Relaxed structures from a DFT study of these cases:
- Si on Zr's site in ZrSi2 (Cmcm)
- interstitial Si in ZrSi2 (Cmcm)
- interstitial Zr in ZrSi2 (Cmcm)
- off-center Zr on Si's site in ZrSi2 (Cmcm)
- Zr vacancy in ZrSi2 (Cmcm)
- Si vacancy in ZrSi2 (Cmcm)

They can include metastable forms and reference structures, such as a clean host or a free molecule. Learned potentials proposed many of the starting structures, and made any amorphous part.

A periodic cell (Si145Zr71), relaxed in r2SCAN:
216
Lattice="-11.0661 0 10.9963 -11.0661 0 -10.9963 0 -14.8708 10.9963" pbc="T T T"
Si -12.904 -0.742 -8.269
Si -9.222 -0.768 -8.243
Si -9.222 -3.713 -6.414
Zr -11.069 -1.575 -6.417
Si -11.069 -8.208 -4.581
Zr -12.912 -5.861 -4.582
Zr -9.225 -5.862 -4.582
Si -11.068 -3.723 -4.584
Si -7.38 -3.722 -4.581
Si -16.597 -0.768 -4.586
Si -12.913 -0.768 -4.586
Si -9.224 -0.767 -4.589
Si -5.545 -0.721 -4.553
Si -11.069 -6.67 -2.751
Si -12.911 -3.714 -2.751
Si -9.222 -3.714 -2.751
Zr -11.068 -1.576 -2.751
Si -5.539 -3.717 -2.746
Zr -14.755 -1.575 -2.75
Zr -7.39 -1.585 -2.745
Zr -11.06 -13.3 -0.92
Si -9.229 -11.157 -0.918
Si -12.871 -11.13 -0.905
Si -14.755 -8.196 -0.911
Si -11.063 -8.202 -0.917
Si -7.38 -8.203 -0.917
Zr -16.599 -5.859 -0.917
Zr -12.911 -5.859 -0.917
Zr -9.224 -5.866 -0.917
Zr -5.535 -5.868 -0.917
Si -14.755 -3.722 -0.916
Si -11.067 -3.723 -0.917
Si -7.384 -3.731 -0.917
Si -20.286 -0.776 -0.918
Si -16.599 -0.767 -0.917
Si -12.911 -0.767 -0.917
Si -9.224 -0.776 -0.918
Si -5.52 -0.778 -0.926
Si -1.858 -0.778 -0.926
Si -11.061 -11.149 0.919
Si -7.378 -11.149 0.915
Zr -12.9 -8.983 0.927
Zr -9.22 -9.008 0.918
Si -14.755 -6.653 0.918
Si -11.063 -6.662 0.918
Si -7.379 -6.668 0.916
Si -20.288 -3.714 0.919
Si -16.599 -3.713 0.917
Si -12.91 -3.713 0.917
Si -9.222 -3.714 0.919
Si -5.542 -3.721 0.913
Zr -18.442 -1.577 0.916
Zr -14.755 -1.576 0.918
Zr -11.067 -1.577 0.916
Zr -7.389 -1.588 0.91
Zr -3.689 -1.604 0.93
Si -14.755 -11.028 1.035
Zr -14.755 -13.278 2.742
Zr -11.084 -13.302 2.731
Zr -7.38 -13.298 2.743
Si -9.223 -11.16 2.749
Si -7.378 -8.203 2.749
Si -3.689 -8.203 2.747
Si -7.377 -3.723 2.748
Si -3.689 -3.728 2.742
Si -5.54 -0.742 2.727
Si -16.615 -11.147 2.765
Si -12.895 -11.147 2.765
Si -18.45 -8.197 2.755
Si -14.755 -8.186 2.755
Si -11.059 -8.197 2.755
Zr -20.288 -5.861 2.752
Zr -16.601 -5.856 2.752
Zr -12.909 -5.856 2.752
Zr -9.221 -5.861 2.752
Zr -5.534 -5.866 2.75
Zr -1.843 -5.866 2.75
Si -18.444 -3.721 2.752
Si -14.755 -3.717 2.757
Si -11.065 -3.721 2.752
Si -16.598 -0.771 2.752
Si -12.911 -0.771 2.752
Si -9.222 -0.768 2.754
Si -12.909 -14.109 4.575
Si -9.225 -14.088 4.579
Si -11.06 -11.151 4.585
Si -7.377 -11.153 4.584
Si -14.755 -11.138 4.59
Si -3.689 -11.142 4.583
Zr -16.602 -9.004 4.587
Zr -12.908 -9.004 4.587
Zr -9.22 -9.013 4.583
Zr -5.535 -9.009 4.577
Si -18.446 -6.663 4.585
Si -14.755 -6.656 4.587
Si -11.064 -6.663 4.585
Si -7.377 -6.67 4.583
Si -3.689 -6.67 4.582
Si -16.597 -3.709 4.587
Si -12.912 -3.709 4.587
Si -9.221 -3.713 4.583
Si -5.531 -3.713 4.578
Si -1.847 -3.713 4.578
Zr -18.443 -1.574 4.585
Zr -14.755 -1.566 4.596
Zr -11.067 -1.574 4.585
Zr -7.374 -1.575 4.579
Zr -3.689 -1.57 4.57
Zr -18.442 -13.298 6.415
Zr -14.755 -13.295 6.406
Zr -11.067 -13.298 6.415
Zr -7.368 -13.307 6.424
Zr -3.689 -13.29 6.396
Si -16.6 -11.156 6.416
Si -12.909 -11.156 6.416
Si -9.218 -11.163 6.415
Si -5.538 -11.159 6.408
Si -18.446 -8.202 6.416
Si -14.755 -8.199 6.416
Si -11.064 -8.202 6.416
Si -7.374 -8.208 6.415
Si -3.689 -8.212 6.415
Zr -16.601 -5.862 6.416
Zr -12.908 -5.862 6.416
Zr -9.219 -5.862 6.414
Zr -5.532 -5.861 6.414
Si -14.755 -3.722 6.422
Si -11.064 -3.722 6.415
Si -7.375 -3.723 6.412
Si -3.689 -3.72 6.409
Si -9.219 -0.767 6.407
Si -12.899 -0.721 6.443
Si -16.597 -14.105 8.245
Si -12.912 -14.105 8.245
Si -9.216 -14.112 8.245
Si -7.382 -11.158 8.242
Si -3.689 -11.17 8.238
Si -18.444 -11.15 8.247
Si -14.755 -11.149 8.247
Si -11.066 -11.15 8.247
Zr -20.287 -9.011 8.245
Zr -16.6 -9.01 8.248
Zr -12.91 -9.01 8.248
Zr -9.222 -9.011 8.245
Zr -5.529 -9.015 8.249
Zr -1.849 -9.015 8.249
Si -18.446 -6.667 8.247
Si -14.755 -6.665 8.248
Si -11.063 -6.667 8.247
Si -7.375 -6.67 8.245
Si -3.689 -6.669 8.246
Si -9.221 -3.714 8.245
Si -5.532 -3.714 8.246
Zr -14.755 -1.589 8.234
Zr -7.375 -1.576 8.246
Si -5.413 -14.063 8.322
Si -12.904 -3.717 8.25
Zr -11.054 -1.585 8.251
Zr -18.449 -13.297 10.079
Zr -14.755 -13.297 10.08
Zr -11.06 -13.297 10.079
Zr -7.383 -13.3 10.076
Si -16.601 -11.158 10.079
Si -12.909 -11.158 10.079
Si -9.215 -11.157 10.078
Si -5.573 -11.13 10.091
Si -14.755 -8.202 10.08
Si -11.064 -8.203 10.08
Si -7.38 -8.202 10.079
Zr -12.909 -5.868 10.079
Zr -9.219 -5.866 10.079
Si -14.755 -3.733 10.078
Si -11.059 -3.731 10.079
Si -7.377 -3.723 10.08
Si -3.689 -12.751 10.353
Si -5.436 -14.105 11.839
Si -1.942 -14.105 11.839
Si -20.296 -14.112 11.911
Si -16.599 -14.105 11.914
Si -12.911 -14.105 11.914
Si -9.214 -14.112 11.911
Si -14.755 -11.149 11.913
Si -11.066 -11.149 11.912
Si -7.382 -11.149 11.915
Zr -16.6 -9.011 11.911
Zr -12.91 -9.011 11.911
Zr -9.223 -9.008 11.915
Zr -5.544 -8.983 11.923
Si -14.755 -6.666 11.912
Si -11.064 -6.668 11.912
Si -7.38 -6.662 11.915
Si -12.902 -3.721 11.909
Zr -11.055 -1.588 11.906
Zr -14.755 -13.296 13.75
Zr -11.063 -13.298 13.74
Zr -7.359 -13.302 13.727
Si -16.601 -11.158 13.743
Si -12.908 -11.158 13.743
Si -9.22 -11.16 13.745
Si -11.065 -8.203 13.745
Si -11.066 -3.723 13.745
Si -16.606 -14.109 15.576
Si -12.904 -14.109 15.576
Si -9.219 -14.088 15.576
Si -5.534 -14.109 15.572
Si -11.067 -11.153 15.581
Si -7.383 -11.151 15.581
Zr -12.908 -9.009 15.573
Zr -9.223 -9.013 15.58
Si -11.067 -6.67 15.579
Zr -11.075 -13.307 17.42
Si -12.905 -11.159 17.404
Si -9.226 -11.163 17.412
Si -9.227 -14.112 19.242
Si -11.061 -11.158 19.239
Si -13.03 -14.063 19.318
